Relaxed structures: P4/mmm Ba2Nb5O9(001) on I4/mcm Zr2Ni(101)

6 cells of Ba2Nb5O9(001) on 4 of Zr2Ni(101), with [100] along [10-1]; the film is strained by +3.2% and −0.3% in the plane and −0.8% along its normal. The learned potential PET-MAD placed the film on the substrate, for up to three pairs of terminations. DFT then relaxed up to 6 Å on each side of the interface, with the rest of the substrate held and the rest of the film rigid, and the same atoms of each slab alone.

The strained slab of P4/mmm Ba2Nb5O9(001) alone (12 Ba, 30 Nb and 54 O atoms), relaxed in r2SCAN+rVV10:
96
Lattice="6.5618 5.0951 0 -7.9125 10.1902 0 0 0 24" pbc="T T F"
O 1.078 3.503 6.955
O -1.882 3.927 6.971
O 4.358 6.052 6.955
O 1.399 6.475 6.971
O -1.56 6.901 6.955
O -4.518 7.325 6.971
O 1.721 9.447 6.956
O -1.239 9.87 6.971
O -4.198 10.297 6.955
O -7.155 10.722 6.971
O -0.917 12.845 6.955
O -3.876 13.267 6.971
Nb -0.565 2.232 7.062
Nb 2.715 4.782 7.062
Nb -3.203 5.63 7.063
Nb 0.078 8.178 7.063
Nb -5.84 9.027 7.062
Nb -2.559 11.574 7.062
Nb 1.077 3.505 9
Nb -1.881 3.927 9.001
Nb 4.358 6.052 9
Nb 1.401 6.473 9.002
Nb -1.561 6.901 9
Nb -4.517 7.323 9.001
Nb 1.721 9.45 9
Nb -1.237 9.871 9.001
Nb -4.198 10.299 9
Nb -7.155 10.72 9.001
Nb -0.918 12.846 9
Nb -3.874 13.267 9.001
O -0.241 5.202 9.069
O 3.04 7.75 9.069
O -2.879 8.599 9.068
O 0.402 11.146 9.07
O -5.516 11.996 9.068
O -2.235 14.543 9.069
Nb -0.564 2.23 11.007
Nb 2.717 4.778 11.007
Nb -3.201 5.627 11.007
Nb 0.079 8.175 11.007
Nb -5.839 9.024 11.007
Nb -2.558 11.572 11.007
O 1.078 3.503 11.134
O -1.881 3.929 11.146
O 4.358 6.051 11.134
O 1.4 6.477 11.146
O -1.56 6.9 11.134
O -4.519 7.326 11.146
O 1.721 9.448 11.134
O -1.238 9.873 11.146
O -4.198 10.297 11.134
O -7.156 10.722 11.145
O -0.917 12.845 11.134
O -3.875 13.27 11.146
Ba -0.239 5.207 12.989
Ba 3.042 7.755 12.989
Ba -2.876 8.604 12.989
Ba 0.405 11.151 12.989
Ba -5.514 12 12.989
Ba -2.233 14.548 12.989
O -0.569 2.227 13.141
O 2.712 4.774 13.141
O -3.206 5.624 13.141
O 0.074 8.171 13.141
O -5.844 9.02 13.141
O -2.563 11.568 13.141
Nb -0.565 2.231 15.107
O 1.073 3.503 15.114
O -1.881 3.93 15.124
Nb 2.716 4.779 15.107
Nb -3.202 5.628 15.107
O 4.354 6.05 15.114
O 1.4 6.478 15.124
O -1.564 6.899 15.114
O -4.519 7.327 15.124
Nb 0.079 8.175 15.107
Nb -5.84 9.024 15.107
O 1.717 9.447 15.114
O -1.238 9.875 15.124
O -4.202 10.296 15.114
O -7.156 10.724 15.124
Nb -2.559 11.572 15.107
O -0.921 12.844 15.114
O -3.875 13.271 15.124
Ba -0.234 5.205 16.899
Ba 3.047 7.752 16.899
Ba -2.871 8.601 16.899
Ba 0.41 11.149 16.899
Ba -5.509 11.998 16.899
Ba -2.228 14.546 16.899
O -0.574 2.224 17.065
O 2.706 4.772 17.065
O -3.212 5.621 17.065
O 0.069 8.168 17.065
O -5.849 9.018 17.065
O -2.569 11.565 17.065

The interface (12 Ba, 30 Nb, 24 Ni, 54 O and 48 Zr atoms), relaxed in r2SCAN+rVV10:
168
Lattice="6.5618 5.0951 0 -7.9125 10.1902 0 0 0 38.4" pbc="T T F"
Zr -0.604 4.864 7.674
Zr 4.655 4.864 7.674
Zr -4.56 9.959 7.674
Zr 0.699 9.959 7.674
Ni -3.29 5.5 7.992
Ni 1.969 5.501 7.992
Ni -7.246 10.596 7.992
Ni -1.987 10.596 7.992
Zr 1.935 2.836 8.281
Zr -2.021 7.931 8.281
Zr 3.238 7.931 8.281
Zr -0.718 13.026 8.281
Zr -0.775 2.155 9.575
Zr -4.732 7.251 9.575
Zr 0.528 7.251 9.575
Zr -3.429 12.346 9.575
Ni 0.527 4.496 9.905
Ni 5.786 4.496 9.905
Ni -3.43 9.591 9.905
Ni 1.83 9.591 9.905
Zr -2.067 5.241 10.246
Zr 3.192 5.241 10.246
Zr -6.023 10.336 10.246
Zr -0.764 10.336 10.246
Zr 1.918 2.82 11.598
Zr -2.039 7.915 11.598
Zr 3.22 7.915 11.598
Zr -0.736 13.01 11.598
Ni -0.721 3.526 11.971
Ni 4.538 3.526 11.971
Ni -4.678 8.621 11.971
Ni 0.581 8.621 11.971
Zr 0.619 5.896 12.313
Zr 5.878 5.896 12.313
Zr -3.337 10.992 12.313
Zr 1.922 10.992 12.313
Zr -2.019 5.225 13.641
Zr -6 10.414 13.645
Zr -0.758 10.373 13.594
Zr 3.24 5.221 13.679
Ni -1.944 2.529 14.011
Ni -0.719 7.644 13.954
Ni 0.572 12.746 13.971
Ni 3.283 2.595 14.099
Zr 1.949 8.301 14.239
Zr -3.372 8.359 14.287
Zr 0.69 3.295 14.395
Zr -1.986 13.41 14.35
Zr 1.852 10.991 15.616
Zr -0.615 0.875 15.7
Zr 0.57 5.945 15.723
Zr -3.39 11.03 15.718
Ni -2.033 6.659 15.913
Ni 3.38 6.576 15.972
Ni 1.926 1.712 16.146
Ni -0.664 11.785 16.144
Zr -6.017 9.027 16.301
Zr -0.731 9.01 16.308
Zr -1.848 3.925 16.443
Zr 3.475 3.774 16.628
Zr 1.907 8.174 17.319
Zr -3.535 8.345 17.448
Ni -3.348 5.631 17.812
Ni 0.451 0.584 17.941
Ni 2.008 5.582 17.88
Ni -2.069 10.752 17.896
Zr 0.696 3.475 18.363
Zr -1.551 13.293 18.418
Zr 4.336 6.304 18.49
Zr -1.181 6.789 18.463
Zr 0.792 10.688 18.522
Zr -4.84 11.061 18.492
O 0.643 3.717 20.501
O -1.683 7.246 20.514
O 1.117 10.033 20.534
O -1.378 13.291 20.509
O 4.077 6.481 20.558
O -4.698 10.763 20.561
Ba -2.34 4.336 20.691
Ba 3.584 3.536 20.792
Ba 1.14 6.896 20.784
Ba -4.912 7.845 20.784
Ba -1.719 10.223 20.772
Ba 0.365 0.899 20.94
O 2.315 5.201 22.532
O -0.615 5.583 22.548
O -3.588 6.064 22.482
O 2.648 8.2 22.543
O 2.015 2.221 22.641
O -0.974 2.647 22.631
Nb 0.653 3.919 22.587
O 5.245 4.764 22.632
Nb 3.978 6.475 22.628
Nb -1.909 7.286 22.559
O -0.296 8.596 22.596
O -3.267 8.998 22.554
O -6.237 9.421 22.61
Nb 1.295 9.905 22.566
Nb -4.603 10.733 22.632
O -0.026 11.597 22.587
O -2.969 11.979 22.568
Nb -1.327 13.232 22.613
O 0.686 3.937 24.518
O 3.925 6.476 24.544
O -1.945 7.285 24.5
O 1.337 9.908 24.509
O -4.582 10.703 24.547
O -1.331 13.252 24.533
Ba 0.358 0.95 24.697
Ba 3.63 3.503 24.679
Ba -2.288 4.357 24.657
Ba 0.999 6.902 24.668
Ba -4.905 7.738 24.668
Ba -1.628 10.275 24.668
O 1.999 2.225 26.523
O -0.961 2.649 26.516
O 5.28 4.773 26.523
O 2.319 5.196 26.516
O -0.639 5.622 26.523
O -3.599 6.045 26.516
O 2.642 8.169 26.523
O -0.318 8.593 26.516
O -3.276 9.018 26.523
O -6.236 9.442 26.516
O 0.005 11.566 26.523
O -2.956 11.99 26.516
Nb 0.68 3.922 26.646
Nb 3.961 6.47 26.646
Nb -1.958 7.319 26.646
Nb 1.323 9.867 26.646
Nb -4.595 10.716 26.646
Nb -1.314 13.263 26.646
O 0.358 0.949 28.584
O 3.639 3.496 28.584
O -2.279 4.345 28.584
O 1.002 6.893 28.584
O -4.917 7.742 28.584
O -1.636 10.29 28.584
Nb 2.002 2.22 28.683
Nb -0.959 2.651 28.673
Nb 5.283 4.768 28.683
Nb 2.322 5.199 28.673
Nb -0.635 5.617 28.683
Nb -3.596 6.048 28.673
Nb 2.645 8.165 28.683
Nb -0.315 8.596 28.673
Nb -3.273 9.014 28.683
Nb -6.234 9.445 28.673
Nb 0.008 11.561 28.683
Nb -2.953 11.992 28.673
Nb 0.684 3.929 30.6
Nb 3.965 6.476 30.6
Nb -1.953 7.326 30.6
Nb 1.327 9.873 30.6
Nb -4.591 10.722 30.6
Nb -1.31 13.27 30.6
O 2.002 2.229 30.712
O -0.961 2.652 30.729
O 5.283 4.776 30.712
O 2.32 5.2 30.729
O -0.635 5.625 30.712
O -3.598 6.049 30.729
O 2.646 8.173 30.712
O -0.317 8.596 30.729
O -3.273 9.022 30.712
O -6.236 9.446 30.729
O 0.008 11.569 30.712
O -2.955 11.993 30.729

The strained slab of P4/mmm Ba2Nb5O9(001) alone (12 Ba, 30 Nb and 54 O atoms), relaxed in r2SCAN+rVV10:
96
Lattice="6.5618 5.0951 0 -7.9125 10.1902 0 0 0 24" pbc="T T F"
O 0.69 3.935 6.952
O 3.971 6.482 6.952
O -1.948 7.331 6.952
O 1.333 9.879 6.952
O -4.585 10.728 6.952
O -1.304 13.276 6.952
Ba 0.373 0.967 7.103
Ba 3.654 3.515 7.103
Ba -2.264 4.364 7.103
Ba 1.017 6.911 7.103
Ba -4.902 7.761 7.103
Ba -1.621 10.308 7.103
O 2.012 2.239 8.875
O -0.949 2.663 8.884
Nb 0.693 3.938 8.888
O 5.293 4.787 8.875
O 2.332 5.211 8.884
O -0.626 5.636 8.875
O -3.586 6.06 8.884
Nb 3.974 6.486 8.888
Nb -1.945 7.335 8.888
O 2.655 8.183 8.875
O -0.305 8.608 8.884
O -3.263 9.033 8.875
O -6.224 9.457 8.884
Nb 1.336 9.883 8.888
Nb -4.582 10.732 8.888
O 0.018 11.58 8.875
O -2.943 12.004 8.884
Nb -1.301 13.279 8.888
O 0.691 3.937 10.857
O 3.972 6.485 10.857
O -1.946 7.334 10.857
O 1.335 9.881 10.857
O -4.584 10.73 10.857
O -1.303 13.278 10.857
Ba 0.372 0.966 11.012
Ba 3.653 3.513 11.012
Ba -2.265 4.363 11.012
Ba 1.015 6.91 11.012
Ba -4.903 7.759 11.012
Ba -1.622 10.307 11.012
O 2.012 2.24 12.863
O -0.948 2.664 12.856
O 5.293 4.788 12.863
O 2.333 5.212 12.856
O -0.625 5.637 12.863
O -3.586 6.061 12.856
O 2.655 8.185 12.863
O -0.305 8.608 12.856
O -3.263 9.034 12.863
O -6.223 9.458 12.856
O 0.018 11.581 12.863
O -2.942 12.005 12.856
Nb 0.693 3.938 12.986
Nb 3.974 6.485 12.986
Nb -1.944 7.335 12.986
Nb 1.337 9.882 12.986
Nb -4.582 10.731 12.986
Nb -1.301 13.279 12.986
O 0.372 0.964 14.924
O 3.652 3.512 14.924
O -2.266 4.361 14.924
O 1.015 6.908 14.924
O -4.903 7.758 14.924
O -1.623 10.305 14.924
Nb 2.015 2.236 15.023
Nb -0.945 2.667 15.013
Nb 5.296 4.783 15.023
Nb 2.335 5.214 15.013
Nb -0.622 5.632 15.023
Nb -3.583 6.064 15.013
Nb 2.659 8.18 15.023
Nb -0.302 8.611 15.013
Nb -3.26 9.029 15.023
Nb -6.22 9.46 15.013
Nb 0.021 11.577 15.023
Nb -2.94 12.008 15.013
Nb 0.697 3.944 16.941
Nb 3.978 6.492 16.941
Nb -1.94 7.341 16.941
Nb 1.341 9.889 16.941
Nb -4.578 10.738 16.941
Nb -1.297 13.285 16.941
O 2.016 2.244 17.052
O -0.947 2.667 17.069
O 5.296 4.792 17.052
O 2.334 5.215 17.069
O -0.622 5.641 17.052
O -3.585 6.064 17.069
O 2.659 8.188 17.052
O -0.304 8.612 17.069
O -3.259 9.037 17.052
O -6.222 9.461 17.069
O 0.022 11.585 17.052
O -2.941 12.009 17.069
